Relaxed structures: P63/mmc MoSe2(0001) on P3121 Se(10-10)

9 cells of MoSe2(0001) on 4 of Se(10-10), with [2-1-10] along [2-42-3]; the film is strained by +1.3% and +0.3% in the plane and −0.2% along its normal. The learned potential PET-MAD placed the film on the substrate, for up to three pairs of terminations. DFT then relaxed up to 6 Å on each side of the interface, with the rest of the substrate held and the rest of the film rigid, and the same atoms of each slab alone.

The interface (36 Mo and 144 Se atoms), relaxed in r2SCAN+rVV10:
180
Lattice="8.6239 5.0312 0 -8.6239 5.0312 0 0 0 60.48" pbc="T T F"
Se -6.022 4.926 6.87
Se -1.71 4.926 6.87
Se 2.602 4.926 6.87
Se 6.913 4.926 6.87
Se 1.185 1.598 7.649
Se -3.128 6.629 7.649
Se 1.185 6.629 7.649
Se 5.496 6.629 7.649
Se -1.692 3.26 8.565
Se 2.619 3.26 8.565
Se -1.692 8.291 8.565
Se 2.619 8.291 8.565
Se -8.168 5.018 10.749
Se -3.856 5.018 10.749
Se 0.455 5.018 10.749
Se 4.768 5.018 10.749
Se -0.982 1.677 11.594
Se -5.294 6.708 11.594
Se -0.982 6.708 11.594
Se 3.33 6.708 11.594
Se -3.821 3.354 12.445
Se 0.491 3.354 12.445
Se 4.803 3.354 12.445
Se 0.491 8.385 12.445
Se -5.977 5.031 14.478
Se -1.665 5.031 14.478
Se 2.647 5.031 14.478
Se 6.959 5.031 14.478
Se 1.174 1.677 15.328
Se -3.138 6.708 15.328
Se 1.174 6.708 15.328
Se 5.486 6.708 15.328
Se -1.665 3.354 16.179
Se 2.647 3.354 16.179
Se -1.665 8.385 16.179
Se 2.647 8.385 16.179
Se -8.133 5.031 18.212
Se -3.821 5.031 18.212
Se 0.491 5.031 18.212
Se 4.803 5.031 18.212
Se -0.982 1.677 19.063
Se -5.294 6.708 19.063
Se -0.982 6.708 19.063
Se 3.33 6.708 19.063
Se -3.821 3.354 19.913
Se 0.491 3.354 19.913
Se 4.803 3.354 19.913
Se 0.491 8.385 19.913
Se -5.977 5.031 21.946
Se -1.665 5.031 21.946
Se 2.647 5.031 21.946
Se 6.959 5.031 21.946
Se 1.181 1.681 22.809
Se -3.142 6.716 22.78
Se 1.176 6.711 22.801
Se 5.495 6.711 22.816
Se -1.661 3.365 23.66
Se 2.643 3.369 23.661
Se -1.679 8.389 23.651
Se 2.644 8.389 23.653
Se -3.827 5.092 25.646
Se -8.147 5.062 25.709
Se 0.484 5.094 25.756
Se 4.793 5.071 25.77
Se -0.978 1.716 26.59
Se -5.321 6.73 26.554
Se -0.976 6.767 26.666
Se 3.366 6.779 26.664
Se 0.474 3.404 27.415
Se 4.702 3.384 27.444
Se -3.827 3.489 27.399
Se 0.459 8.478 27.449
Se -0.934 1.261 30.645
Se 1.947 2.936 30.646
Se -6.68 4.612 30.642
Se -3.806 6.291 30.639
Se 1.936 6.29 30.638
Se -3.808 2.921 30.671
Se -0.946 4.616 30.65
Se 4.82 4.629 30.664
Se -0.947 7.964 30.658
Mo 0.987 1.258 32.291
Mo -1.885 2.934 32.303
Mo 3.866 2.939 32.293
Mo -4.763 4.614 32.292
Mo 0.981 4.615 32.289
Mo 6.738 4.619 32.304
Mo -1.895 6.288 32.303
Mo 3.851 6.287 32.308
Mo 0.984 7.966 32.29
Se -0.926 1.26 33.949
Se -3.812 2.938 33.948
Se 1.941 2.938 33.935
Se -6.684 4.612 33.937
Se -0.933 4.613 33.947
Se -3.815 6.29 33.944
Se 1.928 6.29 33.944
Se -0.933 7.967 33.946
Se 4.815 4.612 33.951
Se 0.984 1.26 37.146
Se -1.89 2.937 37.146
Se 3.859 2.937 37.146
Se -4.765 4.614 37.146
Se 0.984 4.614 37.146
Se 6.734 4.614 37.146
Se -1.89 6.291 37.146
Se 3.859 6.291 37.146
Se 0.984 7.968 37.146
Mo -0.937 1.26 38.797
Mo -3.812 2.937 38.797
Mo 1.937 2.937 38.797
Mo -6.686 4.614 38.797
Mo -0.937 4.614 38.797
Mo 4.812 4.614 38.797
Mo -3.812 6.291 38.797
Mo 1.937 6.291 38.797
Mo -0.937 7.968 38.797
Se 0.983 1.26 40.448
Se -1.891 2.937 40.448
Se 3.858 2.937 40.448
Se -4.766 4.615 40.448
Se 0.983 4.615 40.448
Se 6.733 4.615 40.448
Se -1.891 6.292 40.448
Se 3.858 6.292 40.448
Se 0.983 7.969 40.448
Se -0.939 1.26 43.69
Se -3.813 2.937 43.69
Se 1.936 2.937 43.69
Se -6.688 4.614 43.69
Se -0.939 4.614 43.69
Se 4.81 4.614 43.69
Se -3.813 6.291 43.69
Se 1.936 6.291 43.69
Se -0.939 7.968 43.69
Mo 0.983 1.259 45.34
Mo -1.892 2.936 45.34
Mo 3.857 2.936 45.34
Mo -4.767 4.613 45.34
Mo 0.983 4.613 45.34
Mo 6.732 4.613 45.34
Mo -1.892 6.29 45.34
Mo 3.857 6.29 45.34
Mo 0.983 7.968 45.34
Se -0.938 1.258 46.991
Se -3.812 2.935 46.991
Se 1.937 2.935 46.991
Se -6.687 4.612 46.991
Se -0.938 4.612 46.991
Se 4.812 4.612 46.991
Se -3.812 6.29 46.991
Se 1.937 6.29 46.991
Se -0.938 7.967 46.991
Se 0.997 1.261 50.278
Se -1.878 2.938 50.278
Se 3.871 2.938 50.278
Se -4.753 4.615 50.278
Se 0.997 4.615 50.278
Se 6.746 4.615 50.278
Se -1.878 6.292 50.278
Se 3.871 6.292 50.278
Se 0.997 7.969 50.278
Mo -0.924 1.262 51.919
Mo -3.799 2.939 51.919
Mo 1.95 2.939 51.919
Mo -6.673 4.616 51.919
Mo -0.924 4.616 51.919
Mo 4.825 4.616 51.919
Mo -3.799 6.293 51.919
Mo 1.95 6.293 51.919
Mo -0.924 7.97 51.919
Se 0.998 1.263 53.565
Se -1.877 2.94 53.565
Se 3.872 2.94 53.565
Se -4.752 4.617 53.565
Se 0.998 4.617 53.565
Se 6.747 4.617 53.565
Se -1.877 6.294 53.565
Se 3.872 6.294 53.565
Se 0.998 7.971 53.565

The strained slab of P63/mmc MoSe2(0001) alone (36 Mo and 72 Se atoms), relaxed in r2SCAN+rVV10:
108
Lattice="8.6239 5.0312 0 -8.6239 5.0312 0 0 0 38.4" pbc="T T F"
Se -0.934 1.256 7.721
Se -3.809 2.933 7.721
Se 1.94 2.933 7.721
Se -6.684 4.61 7.721
Se -0.935 4.61 7.721
Se 4.815 4.61 7.721
Se -3.809 6.287 7.721
Se 1.94 6.287 7.721
Se -0.935 7.964 7.721
Mo 0.986 1.256 9.367
Mo -1.889 2.933 9.367
Mo 3.861 2.933 9.367
Mo -4.763 4.61 9.367
Mo 0.986 4.61 9.367
Mo 6.735 4.61 9.367
Mo -1.889 6.287 9.367
Mo 3.86 6.287 9.367
Mo 0.986 7.964 9.367
Se -0.934 1.256 11.016
Se -3.809 2.933 11.016
Se 1.941 2.933 11.016
Se -6.683 4.61 11.016
Se -0.934 4.61 11.016
Se 4.815 4.61 11.016
Se -3.809 6.287 11.016
Se 1.941 6.287 11.016
Se -0.934 7.964 11.016
Se 1.001 1.249 14.283
Se -1.873 2.926 14.283
Se 3.876 2.926 14.283
Se -4.748 4.603 14.283
Se 1.001 4.603 14.283
Se 6.75 4.603 14.283
Se -1.874 6.28 14.283
Se 3.876 6.28 14.283
Se 1.001 7.957 14.283
Mo -0.92 1.249 15.934
Mo -3.795 2.926 15.934
Mo 1.954 2.926 15.934
Mo -6.67 4.603 15.934
Mo -0.92 4.603 15.934
Mo 4.829 4.603 15.934
Mo -3.795 6.28 15.934
Mo 1.954 6.28 15.934
Mo -0.92 7.957 15.934
Se 1 1.249 17.586
Se -1.875 2.926 17.586
Se 3.875 2.926 17.586
Se -4.749 4.603 17.586
Se 1 4.603 17.586
Se 6.749 4.603 17.586
Se -1.875 6.28 17.586
Se 3.875 6.28 17.586
Se 1 7.957 17.586
Se -0.922 1.248 20.828
Se -3.797 2.926 20.828
Se 1.952 2.926 20.828
Se -6.671 4.603 20.828
Se -0.922 4.603 20.828
Se 4.827 4.603 20.828
Se -3.797 6.28 20.828
Se 1.952 6.28 20.828
Se -0.922 7.957 20.828
Mo 0.999 1.248 22.478
Mo -1.875 2.925 22.478
Mo 3.874 2.925 22.478
Mo -4.75 4.602 22.478
Mo 0.999 4.602 22.478
Mo 6.749 4.602 22.478
Mo -1.875 6.279 22.478
Mo 3.874 6.279 22.478
Mo 0.999 7.956 22.478
Se -0.921 1.247 24.129
Se -3.796 2.924 24.129
Se 1.954 2.924 24.129
Se -6.67 4.601 24.129
Se -0.921 4.601 24.129
Se 4.828 4.601 24.129
Se -3.796 6.278 24.129
Se 1.954 6.278 24.129
Se -0.921 7.955 24.129
Se 1.013 1.25 27.416
Se -1.861 2.927 27.416
Se 3.888 2.927 27.416
Se -4.736 4.604 27.416
Se 1.013 4.604 27.416
Se 6.763 4.604 27.416
Se -1.861 6.281 27.416
Se 3.888 6.281 27.416
Se 1.013 7.958 27.416
Mo -0.907 1.251 29.056
Mo -3.782 2.928 29.056
Mo 1.967 2.928 29.056
Mo -6.657 4.605 29.056
Mo -0.908 4.605 29.056
Mo 4.842 4.605 29.056
Mo -3.782 6.282 29.056
Mo 1.967 6.282 29.056
Mo -0.907 7.959 29.056
Se 1.014 1.251 30.702
Se -1.86 2.928 30.702
Se 3.889 2.928 30.702
Se -4.735 4.605 30.702
Se 1.014 4.605 30.702
Se 6.764 4.605 30.702
Se -1.86 6.282 30.702
Se 3.889 6.282 30.702
Se 1.014 7.959 30.702
